Relaxed structures: amorphous Ge43Sb7Se50

A learned potential made each cell by melting and quenching, and DFT then relaxed it at 0 K.

A cell of the glass, with its volume free (Ge42Sb6Se49), relaxed in r2SCAN+rVV10:
97
Lattice="13.8323 0 0 0 13.8323 0 0 0 13.8323" pbc="T T T"
Ge 13.289 4.635 0.098
Sb 7.023 3.947 0.626
Se 13.714 9.443 0.593
Ge 11.503 12.536 0.601
Ge 8.269 13.735 0.581
Se 10.482 0.879 0.799
Se 11.837 6.347 0.799
Se 6.411 10.805 0.9
Se 10.084 10.768 1.171
Ge 0.199 7.206 1.362
Se 4.185 7.664 1.387
Se 6.73 1.527 1.583
Se 13.644 2.931 1.63
Se 8.102 7.561 1.86
Se 13.394 12.868 2.038
Ge 6.092 8.839 2.159
Ge 8.137 11.886 2.342
Se 4.174 3.881 2.373
Se 9.106 4.326 2.422
Ge 0.211 10.656 2.604
Se 2.587 10.798 2.802
Se 1.997 0.929 2.931
Ge 10.905 8.583 3.352
Ge 7.516 5.943 3.547
Se 0.901 6.701 3.476
Sb 8.818 2.015 3.659
Ge 3.33 7.693 3.811
Ge 5.011 5.632 3.864
Ge 2.858 12.816 4.03
Ge 3.329 2.529 4.121
Se 5.233 13.036 4.121
Ge 12.499 0.896 4.234
Se 5.721 9.241 4.466
Se 9.137 9.992 4.52
Se 12.899 9.813 4.551
Se 10.602 13.199 5.022
Se 10.908 6.697 5.129
Ge 4.96 1.188 5.407
Se 11.032 2.83 5.362
Se 1.875 3.933 5.426
Ge 6.947 2.597 5.538
Ge 8.586 6.572 5.704
Se 5.624 4.55 6.022
Ge 11.009 10.857 6.033
Ge 7.596 8.9 6.145
Se 0.061 0.543 6.425
Ge 1.984 12.882 6.354
Ge 10.539 1.005 6.926
Se 1.287 10.721 7.02
Ge 12.401 5.717 7.129
Se 3.553 7.664 7.181
Se 5.01 11.266 7.175
Ge 2.23 2.916 7.546
Sb 3.718 0.59 7.733
Ge 8.332 5.047 7.701
Se 8.432 12.228 7.662
Sb 8.255 2.313 7.812
Ge 3.276 9.855 8.03
Se 13.398 7.755 8.322
Ge 12.553 0.517 8.598
Se 0.119 3.449 8.595
Se 12.052 11.881 8.747
Se 10.573 5.106 8.85
Se 9.504 8.821 8.823
Se 3.778 4.312 8.895
Ge 2.324 6.492 8.988
Ge 6.514 11.598 9.002
Ge 5.875 2.098 9.146
Ge 9.926 12.421 9.539
Se 6.919 5.991 9.709
Ge 7.613 9.629 10.128
Ge 10.422 7.131 10.299
Ge 6.104 13.708 10.305
Ge 0.624 4.905 10.522
Ge 2.924 9.694 10.476
Se 9.846 0.716 10.619
Se 0.675 10.288 10.729
Se 1.886 13.637 10.705
Sb 13.065 7.368 10.842
Ge 6.5 3.869 10.887
Se 3.43 7.461 11.001
Ge 2.847 3.702 11.126
Se 9.016 11.217 11.47
Ge 4.095 13.101 11.579
Sb 6.801 7.733 11.843
Se 12.698 3.484 11.933
Ge 8.008 13.594 11.898
Se 4.308 10.762 12.085
Se 12.312 12.166 12.249
Se 8.36 3.272 12.348
Ge 2.099 1.603 12.406
Se 4.743 4.561 12.441
Se 9.286 7.208 12.385
Ge 0.898 11.784 12.676
Ge 13.535 1.5 13.418
Se 3.875 0.481 13.597
Se 1.426 5.94 13.557

A cell of the glass, with its volume free (Ge43Sb8Se50), relaxed in r2SCAN+rVV10:
101
Lattice="14.0214 0 0 0 14.0214 0 0 0 14.0214" pbc="T T T"
Ge 8.054 8.641 0.045
Ge 0.88 12.352 0.028
Sb 9.738 12.033 0.318
Se 3.159 2.872 0.517
Ge 6.764 11.357 0.52
Sb 3.763 11.907 0.481
Se 12.649 1.106 0.558
Se 2.455 7.33 0.637
Ge 0.194 8.172 0.71
Sb 5.678 6.251 0.755
Ge 7.211 2.609 0.88
Ge 11.709 5.346 0.92
Ge 12.556 12.684 0.911
Se 8.165 6.489 1.32
Se 0.066 4.574 1.353
Se 9.998 9.674 1.4
Ge 6.831 13.52 1.873
Sb 5.264 3.842 2.3
Se 8.52 1.271 2.526
Se 6.321 9.874 2.513
Se 2.906 0.181 2.582
Sb 13.622 2.285 2.642
Se 2.848 10.503 3.041
Se 11.525 6.86 3.08
Ge 13.477 8.359 3.098
Ge 13.266 12.376 3.301
Se 11.272 3.124 3.394
Ge 2.474 5.814 3.626
Ge 8.643 9.813 3.646
Ge 5.07 13.561 3.571
Ge 1.717 12.503 3.816
Se 7.328 4.541 3.966
Se 12.426 10.248 4.146
Se 8.412 12.262 4.111
Se 4.625 7.092 4.218
Ge 4.97 11.065 4.286
Ge 7.699 2.237 4.723
Ge 11.952 5.003 4.675
Se 0.918 7.465 4.671
Se 12.195 13.859 4.794
Se 5.504 1.247 5.175
Ge 5.288 4.938 5.494
Se 2.232 4.533 5.804
Se 2.447 13.093 6.008
Se 7.138 8.503 6.126
Ge 4.545 8.954 6.071
Ge 13.922 4.767 6.241
Se 10.19 5.358 6.202
Ge 9.269 12.122 6.38
Ge 12.02 12.184 6.633
Sb 9.718 2.711 6.706
Se 13.707 2.388 6.903
Se 1.329 9.708 7.035
Ge 6.407 6.395 7.24
Ge 0.592 12.02 7.174
Se 8.467 0.156 7.572
Sb 12.901 9.063 7.59
Ge 7.935 10.313 7.65
Se 5.779 3.041 8.021
Ge 13.194 6.336 8.099
Ge 5.894 0.524 8.292
Se 4.397 7.215 8.322
Se 4.491 11.288 8.486
Ge 7.992 3.578 8.64
Se 12 13.557 8.746
Ge 11.718 2.078 8.831
Ge 1.239 2.617 8.832
Se 9.858 9.465 8.843
Se 8.05 5.974 8.917
Se 2.572 0.578 9.043
Ge 2.807 4.629 9.082
Ge 6.269 10.008 9.439
Se 11.506 5.466 9.542
Ge 0.642 11.65 9.736
Se 0.922 6.2 9.762
Ge 9.622 13.255 9.816
Se 13.263 9.684 10.111
Ge 2.999 11.009 10.305
Ge 5.656 7.746 10.437
Se 6.7 0.623 10.648
Se 13.554 2.404 10.57
Ge 8.207 2.432 10.857
Se 10.312 1.331 11.092
Ge 9.248 9.891 11.108
Ge 13.254 4.92 11.246
Se 3.377 8.726 11.177
Se 7.234 11.155 11.316
Ge 2.451 0.567 11.498
Se 2.8 4.516 11.624
Se 0.31 13.185 11.736
Se 4.084 12.649 11.804
Se 9.22 7.765 12.097
Se 10.908 11.318 12.097
Ge 4.297 2.623 12.348
Se 6.058 4.819 12.511
Sb 8.492 4.078 13.004
Ge 1.117 3.249 13.147
Se 0.667 10.001 13.191
Se 12.482 7.244 13.493
Ge 3.074 9.386 13.531
Se 6.23 0.725 13.85

A cell of the glass, with its volume free (Ge42Sb6Se49), relaxed in r2SCAN+rVV10:
97
Lattice="13.8174 0 0 0 13.8174 0 0 0 13.8174" pbc="T T T"
Ge 3.539 13.659 0.219
Se 7.626 1.033 0.369
Ge 13.811 5.842 0.716
Se 7.7 11.284 0.726
Se 7.333 6.768 0.821
Se 13.077 0.347 0.87
Ge 9.446 13.127 0.931
Ge 1.689 2.973 1.072
Ge 13.383 11.801 1.081
Ge 5.143 5.739 1.582
Sb 11.213 6.135 1.58
Se 2.007 5.326 1.948
Se 1.574 11.005 2.061
Sb 8.461 4.263 2.151
Ge 1.94 0.687 2.428
Sb 11.753 3.268 2.493
Ge 8.696 9.999 2.464
Ge 5.014 13.083 2.635
Ge 11.102 9.084 2.697
Se 11.76 11.526 2.838
Ge 7.291 8.024 2.856
Ge 12.094 0.502 3.128
Se 4.873 7.745 3.172
Se 0.335 8.134 3.376
Se 4.016 1.269 3.619
Sb 5.957 3.842 3.575
Sb 0.326 4.081 4.046
Ge 8.539 6.195 3.96
Se 7.103 13.592 4.105
Se 9.839 3.131 4.211
Ge 0.455 10.506 4.321
Ge 8.21 11.425 4.441
Se 0.532 0.344 4.585
Ge 13.206 6.483 4.753
Ge 4.486 11.537 4.758
Ge 10.698 6.696 5.127
Se 10.661 9.064 5.181
Se 3.319 5.116 5.32
Se 2.889 9.855 5.489
Se 6.911 5.414 5.591
Ge 4.912 7.068 5.632
Se 6.423 10.253 5.578
Se 9.986 12.354 5.791
Ge 1.186 2.022 6.344
Se 12.731 3.129 6.297
Ge 6.605 13.665 6.564
Se 6.461 2.262 6.738
Se 4.225 13.09 6.744
Se 0.191 6.831 6.989
Sb 3.59 3.728 7.407
Se 10.355 5.929 7.392
Se 0.998 11.951 7.638
Ge 12.566 5.129 7.706
Ge 8.687 12.716 7.732
Se 7.52 8.101 7.912
Ge 3.323 10.844 7.901
Se 10.068 2.265 8.1
Ge 0.986 0.466 8.369
Ge 4.934 8.041 8.365
Ge 7.972 10.45 8.475
Ge 7.743 2.667 8.734
Se 5.117 5.533 8.881
Ge 12.617 11.827 9.062
Se 1.958 7.75 9.556
Se 10.055 9.944 9.634
Se 2.967 0.965 9.749
Ge 2.656 5.368 9.717
Ge 10.005 0.291 9.751
Ge 7.914 4.958 9.921
Ge 9.056 7.516 9.894
Se 12.988 0.389 9.961
Se 12.803 4.476 9.95
Ge 10.407 3.86 10.092
Se 6.288 11.102 10.064
Se 7.382 0.785 10.277
Ge 5.508 8.894 10.738
Ge 3.324 12.3 10.83
Se 13.574 10.493 10.942
Ge 11.992 7.568 11.609
Ge 1.428 1.469 11.745
Se 10.527 2.172 11.843
Se 7.507 8.009 11.781
Ge 2.409 7.687 11.885
Ge 8.803 10.447 11.968
Se 7.139 4.218 12.085
Se 3.227 5.499 12.129
Ge 8.15 2.103 12.21
Se 5.122 12.962 12.332
Se 10.555 12.701 12.424
Se 3.883 9.458 12.513
Se 1.614 12.88 12.617
Ge 12.225 11.033 12.81
Se 10.819 5.746 12.877
Se 0.346 7.903 13.215
Se 10.78 9.161 13.212
Se 3.442 2.289 13.287
Se 13.667 3.73 13.418

A cell of the glass, with its volume free (Ge43Sb8Se50), relaxed in r2SCAN+rVV10:
101
Lattice="14.0534 0 0 0 14.0534 0 0 0 14.0534" pbc="T T T"
Ge 13.914 8.391 0.121
Se 13.759 13.989 0.181
Se 8.751 6.897 0.26
Se 6.937 13.991 0.549
Ge 1.075 2.022 0.588
Se 3.396 13.587 0.942
Ge 1.355 12.462 1.035
Ge 9.043 13.363 1.374
Se 5.095 10.698 1.671
Sb 0.74 5.416 1.824
Se 10.312 1.301 1.863
Se 3.139 4.495 2.042
Se 5.944 6.898 1.959
Ge 9.014 9.704 2.147
Se 13.331 3.235 2.216
Se 12.779 8.345 2.349
Ge 6.603 9.105 2.719
Se 7.668 3.959 2.868
Se 2.533 8.403 2.867
Ge 11.38 10.311 3.02
Sb 12.662 13.377 3.028
Ge 3.903 6.504 3.103
Se 0.743 11.806 3.213
Se 8.589 11.9 3.186
Ge 9.058 2.207 3.661
Se 2.337 1.258 4.028
Ge 0.472 7.38 3.975
Ge 5.553 1.069 4.322
Sb 13.866 1.778 4.346
Ge 6.106 3.544 4.711
Se 7.934 0.526 4.88
Se 10.719 3.131 5.184
Ge 4.525 5.445 5.244
Ge 5.942 9.02 5.167
Ge 9.377 5.356 5.269
Se 10.84 9.578 5.384
Se 0.542 4.842 5.57
Se 3.419 11.854 5.685
Se 12.113 13.285 5.696
Ge 9.995 11.888 6.029
Se 6.327 6.896 6.178
Ge 2.67 1.867 6.341
Ge 12.756 8.13 6.357
Ge 3.925 9.623 6.422
Se 7.416 10.526 6.501
Sb 0.265 11.963 6.479
Se 7.519 4.036 6.644
Ge 2.585 4.415 6.697
Se 4.968 1.159 6.841
Se 2.135 8.13 6.863
Se 11.167 6.258 7.044
Ge 9.222 2.053 7.126
Ge 12.811 4.327 7.368
Ge 1.355 0.104 7.576
Ge 4.57 12.874 7.582
Sb 8.699 8.725 8.131
Se 13.55 1.273 8.507
Ge 10.458 12.017 8.54
Se 4.741 9.722 8.725
Ge 12.827 11.436 8.718
Ge 6.451 11.569 8.806
Se 13.062 8.998 8.859
Ge 1.519 9.629 8.869
Ge 10.353 0.425 9.046
Se 9.743 3.769 9.053
Ge 2.114 5.053 9.106
Ge 6.229 7.623 9.079
Se 2.843 13.233 9.217
Se 13.862 5.512 9.295
Se 2.545 2.677 9.787
Se 7.983 0.427 9.864
Se 6.127 4.053 9.876
Se 9.193 10.507 9.926
Ge 8.053 2.727 10.362
Ge 3.776 6.539 10.419
Ge 13.664 0.366 10.719
Se 9.785 6.742 10.803
Se 13.752 12.02 10.84
Se 2.043 8.25 11.085
Ge 4.365 3.226 11.299
Se 11.375 0.906 11.366
Ge 11.252 3.546 11.373
Se 6.383 8.55 11.592
Sb 4.989 11.63 11.806
Ge 1.484 1.598 11.887
Ge 7.643 6.569 11.993
Se 5.192 1.32 12.352
Se 3.65 5.131 12.515
Ge 3.308 13.709 12.485
Se 8.92 3.029 12.618
Se 13.767 3.148 12.726
Se 12.001 9.166 12.791
Ge 10.761 7.177 12.929
Ge 0.269 5.617 13.081
Sb 3.669 9.346 13.052
Ge 7.321 4.73 13.625
Sb 8.77 10.313 13.589
Se 1.25 10.579 13.569
Se 10.375 12.333 13.799
Se 11.917 5.418 13.921
Ge 6.498 11.702 14.004

A cell of the glass, with its volume free (Ge43Sb6Se50), relaxed in r2SCAN+rVV10:
99
Lattice="13.8367 0 0 0 13.8367 0 0 0 13.8367" pbc="T T T"
Ge 7.461 6.456 0.162
Ge 9.242 8.813 0.61
Ge 3.753 0.471 0.688
Ge 7.488 1.934 0.94
Se 0.135 1.445 1.025
Sb 11.429 2.303 1.009
Se 3.621 11.913 1.048
Se 13.128 7.479 1.163
Se 7.015 9.545 1.548
Se 13.234 11.42 1.77
Ge 1.588 6.633 1.943
Sb 10.706 12.02 2.001
Ge 4.245 8.983 2.426
Se 5.827 3.135 2.454
Se 8.832 5.6 2.697
Se 6.845 13.486 2.852
Ge 4.831 1.003 2.956
Se 10.202 9.595 2.956
Se 4.912 6.572 3.154
Ge 11.773 5.359 3.29
Ge 1.984 3.036 3.448
Se 1.964 8.583 3.568
Se 0.593 5.126 3.712
Ge 12.568 9.024 3.662
Ge 7.195 11.186 3.823
Sb 1.129 13.061 3.856
Ge 8.478 3.393 3.991
Ge 7.044 6.363 4.063
Se 10.854 13.507 4.137
Se 0.166 1.598 4.307
Se 4.843 10.578 4.419
Se 11.118 3.334 4.651
Se 11.584 7.036 5.174
Se 7.747 8.259 5.337
Ge 12.726 12.673 5.402
Ge 4.39 1.181 5.466
Se 7.037 4.661 5.782
Ge 2.594 7.514 5.82
Se 11.841 10.475 5.842
Se 2.893 3.109 5.932
Ge 5.248 8.599 5.937
Se 2.744 13.242 6.07
Se 7.928 1.166 6.246
Ge 0.055 6.663 6.194
Ge 7.199 12.556 6.307
Se 2.091 9.764 6.797
Ge 11.563 3.869 6.933
Ge 1.417 1.334 6.958
Se 13.832 4.469 7.298
Ge 7.837 6.553 7.421
Ge 13.164 13.811 7.595
Ge 5.803 1.575 7.663
Ge 10.099 5.545 7.922
Se 9.09 12.161 7.938
Ge 11.517 1.719 8.12
Se 5.847 9.508 8.131
Ge 12.298 10.008 8.23
Se 5.508 12.95 8.178
Ge 9.258 0.763 8.254
Se 13.479 7.871 8.489
Se 10.089 9.028 8.713
Se 3.002 6.836 9.027
Sb 3.344 9.431 9.046
Se 8.696 3.987 9.137
Ge 5.361 6.122 9.141
Se 2.751 1.4 9.155
Ge 13.592 12.015 9.355
Sb 11.335 6.993 9.82
Ge 2.48 3.874 9.925
Ge 7.36 12.375 9.855
Se 7.975 0.983 10.23
Se 12.161 2.597 10.225
Se 11.436 12.711 10.288
Se 5.001 3.898 10.391
Ge 1.375 13.791 10.734
Ge 8.203 9.849 10.895
Ge 9.836 2.991 11.221
Se 3.258 12.32 11.19
Ge 5.897 7.459 11.253
Se 8.315 7.283 11.604
Se 0.339 6.277 11.675
Se 5.626 9.85 11.663
Ge 12.488 0.393 11.9
Se 12.65 9.904 11.989
Se 1.922 3.505 12.367
Ge 0.216 8.278 12.911
Ge 1.69 1.207 13.013
Se 9.209 10.918 12.962
Sb 4.984 3.887 13.083
Se 2.468 8.973 13.091
Ge 2.117 11.348 13.086
Se 5.73 0.975 13.155
Se 7.623 4.03 13.154
Se 11.432 4.34 13.24
Ge 13.444 11.939 13.173
Se 10.368 0.573 13.282
Se 4.935 6.615 13.317
Ge 6.675 11.291 13.632
Ge 0.012 4.967 13.746

A cell of the glass, with its volume free (Ge43Sb8Se50), relaxed in r2SCAN+rVV10:
101
Lattice="14.0972 0 0 0 14.0972 0 0 0 14.0972" pbc="T T T"
Se 5.631 7.948 0.017
Ge 10.335 9.962 0.205
Se 8.03 10.914 0.262
Se 5.174 13.306 0.258
Se 2.259 8.218 0.986
Ge 13.09 1.198 1.12
Se 8.011 4.913 1.066
Ge 2.546 10.725 1.061
Se 2.129 3.81 1.405
Se 11.57 13.324 1.365
Ge 13.939 8.771 1.562
Se 1.129 0.131 1.755
Ge 5.584 5.534 1.944
Sb 4.989 11.419 2.042
Sb 0.261 11.56 2.215
Ge 9.433 0.765 2.301
Sb 3.417 1.72 2.382
Se 10.886 10.012 2.548
Se 12.955 6.626 2.606
Se 12.474 2.822 2.781
Ge 7.976 3.055 2.855
Ge 8.708 6.297 2.909
Ge 10.784 7.723 3.158
Se 7.87 13.132 3.224
Se 6.68 7.317 3.483
Se 5.601 3.357 3.607
Se 4.296 13.219 3.794
Se 2.938 6.164 3.858
Se 9.151 4.581 4.492
Ge 13.74 1.887 4.579
Ge 2.096 2.3 4.651
Se 4.351 9.557 4.85
Se 13.091 13.686 4.845
Se 0.589 9.181 4.867
Ge 13.411 7.153 5.059
Ge 2.185 12.756 5.081
Ge 2.634 8.008 5.341
Se 9.47 1.553 5.541
Se 11.122 7.844 5.512
Ge 8.402 13.561 5.463
Ge 2.268 4.616 5.611
Ge 6.341 5.033 5.641
Se 2.617 0.764 6.379
Ge 14.076 5.165 6.518
Sb 7.993 9.969 6.516
Ge 3.606 11.171 6.521
Se 9.739 11.935 6.517
Se 12.774 2.753 6.621
Se 6.262 13.933 6.65
Sb 11.659 0.308 6.866
Se 4.157 4.245 7.111
Se 6.414 7.293 7.339
Ge 5.915 11.555 7.392
Ge 2.573 7.7 7.792
Ge 9.526 2.745 7.941
Se 7.283 3.828 7.897
Ge 8.404 6.053 8.231
Se 2.576 10.004 8.343
Ge 4.514 6.284 8.511
Sb 0.328 6.704 8.809
Ge 6.762 0.225 9.068
Ge 8.812 9.653 9.091
Se 13.456 10.646 9.07
Se 10.716 8.18 9.384
Se 8.926 0.917 9.538
Se 2.049 13.444 9.532
Se 12.109 3.858 9.712
Se 6.23 12.097 9.742
Se 12.363 14.013 9.728
Se 4.97 1.538 9.939
Ge 1.679 1.893 9.935
Se 1.859 4.932 10.028
Se 9.672 11.526 10.285
Ge 11.611 10.139 10.433
Se 4.952 9.038 10.504
Ge 0.016 12.493 10.529
Ge 13.308 1.97 10.695
Ge 5.337 5.399 10.74
Se 7.678 6.253 10.739
Ge 7.248 8.659 10.699
Ge 6.447 3.116 11.331
Ge 3.7 13.617 11.583
Sb 11.736 5.236 11.86
Ge 4.387 7.315 12.123
Se 2.072 1.394 12.437
Ge 1.686 5.471 12.384
Ge 1.973 7.979 12.519
Ge 12.294 10.277 12.809
Se 2.241 11.317 12.816
Ge 12.082 1.602 12.884
Ge 7.177 12.951 12.941
Se 10.495 3.37 13.15
Ge 7.572 8.874 13.129
Ge 10.607 13.61 13.161
Ge 3.006 3.522 13.304
Se 13.782 4.517 13.308
Sb 13.916 12.315 13.437
Se 13.013 8.118 13.484
Se 5.324 3.13 13.565
Se 9.551 7.745 13.796
Se 8.488 0.693 14.015
